Relaxed structures from a DFT study of a Si dangling bond (backed by three Si, a model of the Pb1 centre) near the interface of SiO2 on Si(001)

They can include metastable forms and reference structures, such as a clean host or a free molecule. Learned potentials proposed many of the starting structures, and made any amorphous part.

A reaction's end (H8O86Si166), relaxed in r2SCAN:
260
Lattice="12.1738 0 0 0 12.1738 0 -0.3008 0.1299 29.8115" pbc="T T T"
O 0.977 8.331 0.002
O 5.987 6.072 0.107
Si 9.393 11.249 0.112
O 3.806 1.436 0.234
Si 2.471 8.962 0.398
Si 2.264 0.935 0.546
O 10.465 10.108 0.495
Si 4.495 5.553 0.638
Si 11.741 7.68 0.638
Si 7.157 10.545 0.647
Si 5.305 1.931 0.703
Si 11.925 3.918 0.742
Si 7.475 6.618 0.678
Si 9.579 3.302 0.909
O 9.887 0.331 0.99
Si 2.338 10.989 1.685
Si 3.535 7.348 1.818
Si 6.127 0.072 1.911
Si 10.933 9.433 1.938
Si 1.123 2.439 1.958
Si 8.429 4.976 2.049
Si 12.119 5.876 1.991
Si 7.233 8.58 1.956
Si 4.84 3.743 2.078
Si 9.673 1.4 2.215
Si 4.191 11.56 3.147
Si 5.34 8.01 3.246
Si 0.537 10.419 3.176
Si 2.934 3.142 3.318
Si 1.785 6.648 3.261
Si 9.066 9.091 3.347
Si 7.815 0.687 3.427
Si 6.658 4.29 3.42
Si 10.266 5.562 3.397
Si 11.59 1.783 3.454
Si 3.56 1.221 4.564
Si 1.143 8.551 4.552
Si 4.766 9.806 4.633
Si 10.888 3.68 4.699
Si 2.379 4.92 4.724
Si 6.004 6.183 4.652
Si 8.455 10.965 4.673
Si -0.035 12.113 4.729
Si 7.218 2.48 4.788
Si 9.672 7.345 4.776
Si 1.794 0.612 6.022
Si 5.345 1.836 6.024
Si 4.213 5.531 6.046
Si 11.541 7.974 6.031
Si 2.946 9.159 5.981
Si 6.608 10.371 6.016
Si 9.075 3.073 6.082
Si 0.534 4.309 6.05
Si 7.814 6.74 6.067
Si 10.273 11.56 6.052
Si 9.68 1.231 7.404
Si 1.155 2.458 7.373
Si 4.787 3.677 7.387
Si 8.438 4.904 7.418
Si -0.06 6.136 7.399
Si 3.578 7.356 7.386
Si 7.216 8.563 7.417
Si 10.89 9.759 7.425
Si 2.368 10.969 7.387
Si 5.996 12.197 7.384
Si 7.832 0.64 8.74
Si 11.505 1.86 8.749
Si 2.966 3.08 8.746
Si 6.609 4.274 8.764
Si 10.279 5.523 8.754
Si 1.764 6.728 8.756
Si 5.398 7.941 8.774
Si 9.052 9.148 8.779
Si 0.54 10.397 8.764
Si 4.182 11.575 8.754
Si -0.067 0.056 10.124
Si 3.569 1.248 10.098
Si 7.24 2.46 10.12
Si 10.905 3.694 10.112
Si 2.381 4.901 10.119
Si 5.994 6.095 10.139
Si 9.644 7.306 10.141
Si 1.13 8.551 10.1
Si 4.792 9.768 10.124
Si 8.442 11 10.108
Si 1.753 0.663 11.489
Si 5.398 1.847 11.454
Si 9.069 3.105 11.473
Si 0.574 4.279 11.479
Si 4.177 5.497 11.528
Si 7.821 6.681 11.515
Si 11.485 7.928 11.465
Si 2.954 9.139 11.45
Si 6.617 10.398 11.47
Si 10.265 11.628 11.463
Si 9.685 1.299 12.829
Si -0.028 6.103 12.819
Si 7.193 8.55 12.797
Si 10.836 9.768 12.775
Si 2.337 10.962 12.777
Si 6 12.225 12.836
Si 1.192 2.486 12.899
Si 4.813 3.639 12.857
Si 8.451 4.867 12.926
Si 3.537 7.349 12.863
Si 8.995 9.199 14.13
Si 0.504 10.325 14.098
Si 4.144 11.554 14.142
Si 7.834 0.749 14.169
Si 11.501 1.905 14.219
Si 10.361 5.514 14.196
Si 5.378 7.981 14.176
Si 3.055 3.013 14.295
Si 6.583 4.227 14.288
Si 1.741 6.698 14.261
Si 9.725 7.403 15.448
Si 8.373 11.067 15.447
Si -0.097 12.155 15.426
Si 5.979 6.165 15.501
Si 3.593 1.103 15.637
Si 10.927 3.713 15.646
Si 2.509 4.891 15.613
Si 1.054 8.548 15.57
Si 4.778 9.784 15.563
Si 7.155 2.394 15.756
Si 7.946 6.591 16.662
Si 10.284 11.442 16.733
Si 1.775 0.107 16.817
Si 2.832 9.357 16.831
Si 6.445 10.929 16.791
Si 8.894 3.554 16.898
Si 0.685 4.325 16.937
Si 11.255 8.466 16.902
Si 5.543 1.052 17.006
Si 4.309 5.574 17.03
O 8.296 5.065 17.144
O 10.737 9.962 17.271
O 2.325 10.826 17.337
O 0.405 5.786 17.604
H 4.8 4.351 17.735
H 10.04 0.158 17.899
O 7.846 7.624 17.922
O 1.256 0.769 18.212
O 1.037 3.357 18.207
O 3.066 8.427 18.176
O 6.891 10.161 18.188
O 9.237 3.104 18.437
O 11.354 7.848 18.412
Si 4.141 7.303 18.666
Si 11.717 6.345 18.85
Si 7.028 8.676 18.827
O 10.376 5.471 18.992
O 5.534 8.079 18.976
Si 1.58 2.097 19.058
Si 4.608 1.354 19.203
O 3.192 2.19 19.244
Si 9.67 4.155 19.604
O 4.34 12.023 19.797
O 3.708 6.721 20.144
O 5.614 2.153 20.194
O 0.428 6.32 20.182
O 7.833 8.808 20.218
O 8.396 4.65 20.437
O 0.784 1.983 20.464
O 10.759 3.425 20.511
H 2.143 11.004 20.569
O 6.058 5.721 20.801
Si 3.468 11.396 21.04
O 10.584 0.875 21.136
O 7.996 1.478 21.058
H 2.403 7.952 21.113
O 8.711 11.149 21.113
Si 11.531 2.199 21.193
Si 4.697 6.362 21.401
Si 6.551 2.037 21.508
Si 7.264 4.932 21.529
Si 8.124 9.702 21.535
Si 9.099 0.445 21.637
Si 0.538 6.919 21.675
O 4.214 10.111 21.682
O 1.723 8.009 21.793
O 6.732 3.521 22.128
O 11.317 7.63 22.058
O 3.343 0.37 22.18
O 5.062 7.708 22.204
O 3.991 5.253 22.337
O 6.728 9.826 22.328
O 9.208 9.044 22.516
O 5.862 1.074 22.626
O 0.765 5.645 22.646
Si 5.238 9.268 22.593
O 11.761 2.643 22.731
O 7.769 5.851 22.765
Si 4.335 1.139 23.192
O 3.906 2.691 23.169
O 9.961 4.58 23.203
Si 10.394 8.233 23.223
O 8.998 0.537 23.253
Si 3.87 4.235 23.591
Si 10.979 3.506 23.856
Si 8.944 5.658 23.861
O 9.728 7.044 24.11
Si 1.06 5.282 24.185
O 11.295 9.14 24.224
O 4.981 9.439 24.191
O 2.446 4.485 24.3
O 11.266 0.239 24.447
Si 9.818 0.934 24.578
O 4.234 0.44 24.658
O 10.06 2.522 24.744
O -0.107 4.301 24.749
O 5.035 4.521 24.686
O 1.663 12.043 24.893
O 1.109 6.645 25.034
O 4.804 7.064 25.141
O 8.371 5.118 25.263
Si 5.431 8.521 25.453
O 7.058 8.506 25.61
Si 0.202 12.168 25.581
Si 3.05 12.268 25.709
Si 11.181 9.379 25.831
O 9.048 0.434 25.884
Si 4.936 5.629 25.865
O 9.586 9.441 26.091
O -0.233 10.753 26.279
Si 1.097 7.347 26.486
O 2.267 8.46 26.511
O 0.298 1.312 26.563
O 11.857 8.136 26.643
Si 8.074 9.272 26.623
O 3.208 10.961 26.636
O 2.893 1.371 26.707
Si 7.742 5.08 26.744
O 3.659 5.266 26.767
O 6.27 5.747 26.76
O 7.452 10.757 26.837
O 4.81 9.005 26.874
O 7.458 3.556 27.182
Si 3.297 9.469 27.233
Si 8.297 12.091 27.192
Si 1.551 1.912 27.449
O 1.758 3.531 27.615
O 1.351 6.176 27.598
O 7.319 1.045 27.786
Si 2.468 4.996 27.816
O 8.732 5.88 27.755
O 8.181 8.474 28.023
H 5.226 12.104 28.145
H 4.551 0.162 28.342
Si 7.304 2.532 28.414
O 9.354 11.706 28.353
Si 8.745 7.153 28.792
O 3.005 9.413 28.828
O 1.282 1.195 28.88
H -0.151 4.281 29.143
O 5.909 2.623 29.25
H 6.091 10.389 29.221
O 3.163 5.153 29.276
O 10.274 7.425 29.328
O 8.579 2.837 29.351

A reaction's end (H8O86Si166), relaxed in r2SCAN:
260
Lattice="12.1738 0 0 0 12.1738 0 -0.3008 0.1299 29.8115" pbc="T T T"
O 0.925 8.302 0.001
O 5.967 6.085 0.111
Si 9.472 11.295 0.123
O 3.822 1.378 0.22
Si 2.412 8.935 0.383
H 4.859 9.734 0.353
Si 2.266 0.925 0.544
O 10.531 10.131 0.481
Si 4.478 5.558 0.639
Si 7.248 10.611 0.647
Si 5.299 1.925 0.698
Si 11.921 3.914 0.737
Si 7.46 6.623 0.674
Si 11.702 7.66 0.655
Si 9.571 3.304 0.901
O 10.009 0.36 1.003
H 4.755 9.835 1.082
Si 2.31 10.979 1.679
Si 3.506 7.344 1.819
Si 6.147 0.089 1.919
Si 7.239 8.605 1.929
Si 10.935 9.439 1.939
Si 1.129 2.441 1.955
Si 8.42 4.979 2.042
Si 12.103 5.862 2.003
Si 4.829 3.741 2.069
Si 9.704 1.417 2.223
Si 4.183 11.569 3.139
Si 5.337 8.016 3.227
Si 0.529 10.42 3.185
Si 2.931 3.147 3.319
Si 1.769 6.644 3.267
Si 9.061 9.104 3.335
Si 7.836 0.698 3.425
Si 6.65 4.29 3.411
Si 10.251 5.557 3.403
Si 11.604 1.804 3.472
Si 3.559 1.226 4.562
Si 6.004 6.19 4.639
Si 1.14 8.553 4.557
Si 4.763 9.81 4.622
Si 10.888 3.691 4.715
Si 2.375 4.923 4.729
Si 8.455 10.971 4.671
Si -0.038 12.119 4.733
Si 7.224 2.487 4.785
Si 9.668 7.355 4.767
Si 1.794 0.615 6.023
Si 5.348 1.839 6.018
Si 4.214 5.538 6.04
Si 11.536 7.978 6.031
Si 2.947 9.161 5.977
Si 6.604 10.377 6.009
Si 9.073 3.079 6.089
Si 0.535 4.317 6.06
Si 7.811 6.746 6.06
Si 10.27 11.565 6.055
Si 9.676 1.234 7.407
Si 1.154 2.46 7.374
Si 4.789 3.682 7.38
Si 8.436 4.913 7.418
Si -0.062 6.144 7.404
Si 3.579 7.36 7.384
Si 7.212 8.568 7.411
Si 10.887 9.763 7.426
Si 2.369 10.97 7.386
Si 5.994 12.2 7.381
Si 7.828 0.642 8.74
Si 11.503 1.863 8.749
Si 2.968 3.084 8.742
Si 6.607 4.279 8.762
Si 10.277 5.528 8.755
Si 1.764 6.734 8.756
Si 5.398 7.946 8.773
Si 9.049 9.151 8.777
Si 0.54 10.4 8.763
Si 4.181 11.579 8.752
Si -0.068 0.058 10.123
Si 3.569 1.252 10.096
Si 7.238 2.464 10.118
Si 10.903 3.698 10.112
Si 2.381 4.904 10.117
Si 5.993 6.099 10.138
Si 9.642 7.311 10.141
Si 1.13 8.555 10.101
Si 4.791 9.771 10.123
Si 8.439 11.002 10.107
Si 1.752 0.666 11.487
Si 5.397 1.85 11.452
Si 9.067 3.107 11.472
Si 0.573 4.282 11.477
Si 4.175 5.501 11.527
Si 7.82 6.683 11.515
Si 11.483 7.931 11.464
Si 2.954 9.143 11.451
Si 6.615 10.4 11.47
Si 10.264 11.63 11.461
Si 9.683 1.301 12.827
Si -0.03 6.106 12.817
Si 7.191 8.552 12.797
Si 10.834 9.771 12.775
Si 2.337 10.966 12.776
Si 5.999 12.227 12.835
Si 1.19 2.488 12.897
Si 4.811 3.642 12.856
Si 8.449 4.868 12.925
Si 3.535 7.352 12.863
Si 8.993 9.201 14.129
Si 0.503 10.327 14.096
Si 4.144 11.556 14.141
Si 7.832 0.751 14.168
Si 11.499 1.906 14.217
Si 10.36 5.515 14.194
Si 5.376 7.982 14.177
Si 3.054 3.015 14.293
Si 6.582 4.229 14.287
Si 1.739 6.7 14.259
Si 9.723 7.405 15.446
Si 8.371 11.069 15.447
Si -0.098 12.156 15.424
Si 5.978 6.166 15.501
Si 3.593 1.105 15.636
Si 10.926 3.713 15.644
Si 2.507 4.892 15.61
Si 1.052 8.55 15.568
Si 4.777 9.786 15.563
Si 7.154 2.395 15.756
Si 7.945 6.593 16.662
Si 10.283 11.444 16.731
Si 1.776 0.108 16.814
Si 2.83 9.358 16.831
Si 6.444 10.93 16.791
Si 8.893 3.556 16.896
Si 0.684 4.325 16.936
Si 11.252 8.467 16.899
Si 5.542 1.053 17.008
Si 4.306 5.574 17.028
O 8.296 5.067 17.143
O 10.736 9.964 17.269
O 2.324 10.828 17.335
O 0.4 5.787 17.598
H 4.797 4.351 17.733
H 10.039 0.16 17.898
O 7.847 7.626 17.923
O 1.257 0.772 18.208
O 1.04 3.361 18.208
O 3.063 8.427 18.175
O 6.891 10.163 18.188
O 9.236 3.103 18.435
O 11.348 7.848 18.409
Si 4.139 7.303 18.663
Si 11.715 6.346 18.846
Si 7.026 8.677 18.826
O 10.376 5.469 18.996
O 5.532 8.08 18.969
Si 1.582 2.098 19.056
Si 4.609 1.353 19.206
O 3.194 2.191 19.246
Si 9.672 4.151 19.604
O 4.337 12.024 19.803
O 3.712 6.719 20.142
O 5.618 2.148 20.197
O 0.432 6.325 20.174
O 7.823 8.807 20.221
O 8.399 4.643 20.441
O 0.786 1.977 20.461
O 10.761 3.417 20.507
H 2.145 10.997 20.577
O 6.064 5.722 20.801
Si 3.471 11.39 21.047
O 10.584 0.865 21.13
O 7.999 1.476 21.07
H 2.409 7.944 21.117
O 8.704 11.144 21.117
Si 11.531 2.19 21.188
Si 4.7 6.358 21.398
Si 6.551 2.034 21.513
Si 7.266 4.928 21.532
Si 8.123 9.695 21.54
Si 9.102 0.438 21.642
Si 0.545 6.908 21.672
O 4.223 10.105 21.68
O 1.733 7.993 21.801
O 6.73 3.52 22.13
O 11.328 7.619 22.067
O 3.345 0.355 22.195
O 5.063 7.702 22.207
O 3.995 5.245 22.33
O 6.733 9.814 22.346
O 9.216 9.034 22.508
O 5.862 1.073 22.632
O 0.772 5.619 22.627
Si 5.239 9.26 22.599
O 11.761 2.63 22.727
O 7.774 5.845 22.768
Si 4.334 1.137 23.2
O 3.898 2.686 23.161
O 9.972 4.578 23.198
Si 10.4 8.229 23.225
O 9.012 0.522 23.258
Si 3.874 4.23 23.585
Si 10.984 3.498 23.85
Si 8.954 5.651 23.861
O 9.733 7.041 24.113
Si 1.063 5.272 24.17
O 11.294 9.147 24.222
O 4.969 9.43 24.196
O 2.456 4.492 24.303
O 11.278 0.239 24.464
Si 9.824 0.929 24.586
O 4.239 0.453 24.672
O 10.062 2.519 24.741
O -0.097 4.287 24.741
O 5.047 4.506 24.675
O 1.681 12.015 24.941
O 1.091 6.646 25.001
O 4.811 7.046 25.131
O 8.389 5.102 25.263
Si 5.422 8.507 25.455
O 7.048 8.506 25.61
Si 0.209 12.165 25.602
Si 3.071 12.282 25.742
Si 11.178 9.38 25.831
O 9.04 0.443 25.888
Si 4.951 5.613 25.856
O 9.584 9.43 26.087
O -0.242 10.752 26.295
Si 1.103 7.367 26.443
O 2.248 8.512 26.401
O 0.305 1.32 26.567
O 11.856 8.134 26.635
Si 8.073 9.263 26.621
O 2.903 1.395 26.722
Si 7.752 5.058 26.739
O 6.285 5.732 26.749
O 3.282 11.001 26.7
O 3.683 5.244 26.766
O 7.468 10.749 26.845
O 4.786 8.971 26.878
O 7.464 3.534 27.177
Si 3.274 9.468 27.204
Si 8.295 12.093 27.2
Si 1.553 1.931 27.453
O 1.746 3.553 27.607
O 1.392 6.216 27.566
O 7.285 1.023 27.791
Si 2.476 5.01 27.803
O 8.733 5.855 27.759
O 8.173 8.454 28.014
Si 7.288 2.514 28.411
O 9.376 11.747 28.354
Si 8.724 7.133 28.789
O 2.894 9.349 28.772
O 1.276 1.22 28.885
H -0.147 4.296 29.143
O 5.888 2.619 29.236
H 6.255 10.55 29.158
O 3.152 5.162 29.271
O 10.243 7.407 29.343
O 8.557 2.808 29.361
